Relaxed structures from a DFT study of the aqueous cleavage of the Si-O bond of Si(OSiH3)(OH)2-OSiH3 (a cluster model of SiO2) by HO2⁻ (keeping its O-O bond); 3 further explicit waters

They can include metastable forms and fragments. Learned potentials proposed many of the starting structures.

The reactants' complex (15 H, 9 O and 3 Si atoms, charge -1, singlet), relaxed in B3LYP-D4 in a continuum of water:
27
pbc="F F F"
O 0.505 0.367 -1.014
Si -0.15 0.925 0.326
O 0.99 1.321 1.451
O -1.041 2.286 0.091
Si -2.592 2.807 -0.066
O -1.203 -0.149 1
Si -1.387 -1.482 1.936
O 3.091 0.123 -0.867
O 3.194 -0.105 0.557
O 2.3 -2.625 0.646
O 0.493 -2.254 -1.343
O -0.419 1.351 -3.317
H 2.089 0.253 -0.99
H 1.856 0.878 1.292
H -2.557 4.21 -0.538
H -3.293 2.744 1.241
H -3.328 1.973 -1.048
H -0.1 -1.857 2.576
H -1.858 -2.614 1.1
H -2.394 -1.202 2.987
H -0.472 2.309 -3.19
H 1.589 -2.572 -0.046
H 1.829 -2.774 1.48
H 0.42 -1.257 -1.246
H -0.405 -2.596 -1.22
H -0.073 1.002 -2.447
H 2.915 -1.064 0.648

The products' complex (15 H, 9 O and 3 Si atoms, charge -1, singlet), relaxed in B3LYP-D4 in a continuum of water:
27
pbc="F F F"
O 1.736 -2.412 -0.432
Si 0.777 -1.208 -0.928
O 1.314 0.262 -0.511
O 0.588 -1.353 -2.533
Si -0.15 -0.675 -3.845
O -0.672 1.631 0.37
Si -1.027 3.097 -0.224
O -0.709 -1.476 -0.169
O -1.694 -0.503 -0.63
O -0.291 1.206 2.945
O 2.186 -2.385 2.195
O -0.354 -1.519 2.656
H 1.982 -2.424 0.538
H 0.604 0.896 -0.143
H -0.305 0.786 -3.642
H 0.703 -0.933 -5.027
H -1.48 -1.296 -4.044
H -1.439 4.048 0.851
H 0.137 3.716 -0.927
H -2.148 3.046 -1.21
H -1.383 0.367 -0.182
H -0.462 1.418 1.978
H -1.055 1.563 3.422
H 1.295 -2.043 2.476
H 2.816 -1.694 2.452
H -0.341 -0.547 2.844
H -0.627 -1.566 1.717

An intermediate (15 H, 9 O and 3 Si atoms, charge -1, singlet), relaxed in B3LYP-D4 in a continuum of water:
27
pbc="F F F"
O 0.458 1.362 -1.527
Si 0.298 0.03 -0.52
O -0.365 -1.395 -1.132
O 0.583 0.135 1.128
Si 1.918 -0.194 2.028
O 1.928 -0.481 -0.854
Si 3.19 0.093 -1.706
O -1.398 0.562 -0.018
O -2.292 0.816 -1.129
O -2.897 -0.972 1.651
O -1.46 2.867 1.437
O -3.049 -1.874 -1.065
H -0.352 1.881 -1.633
H 0.3 -1.978 -1.523
H 2.313 -1.621 1.94
H 3.074 0.657 1.654
H 1.559 0.105 3.438
H 4.35 -0.807 -1.474
H 3.587 1.464 -1.289
H 2.918 0.119 -3.169
H -2.727 -0.064 -1.244
H -2.286 -0.393 1.129
H -2.315 -1.509 2.208
H -0.663 2.854 1.986
H -1.416 2.025 0.921
H -3.191 -1.792 -0.099
H -2.065 -1.89 -1.138
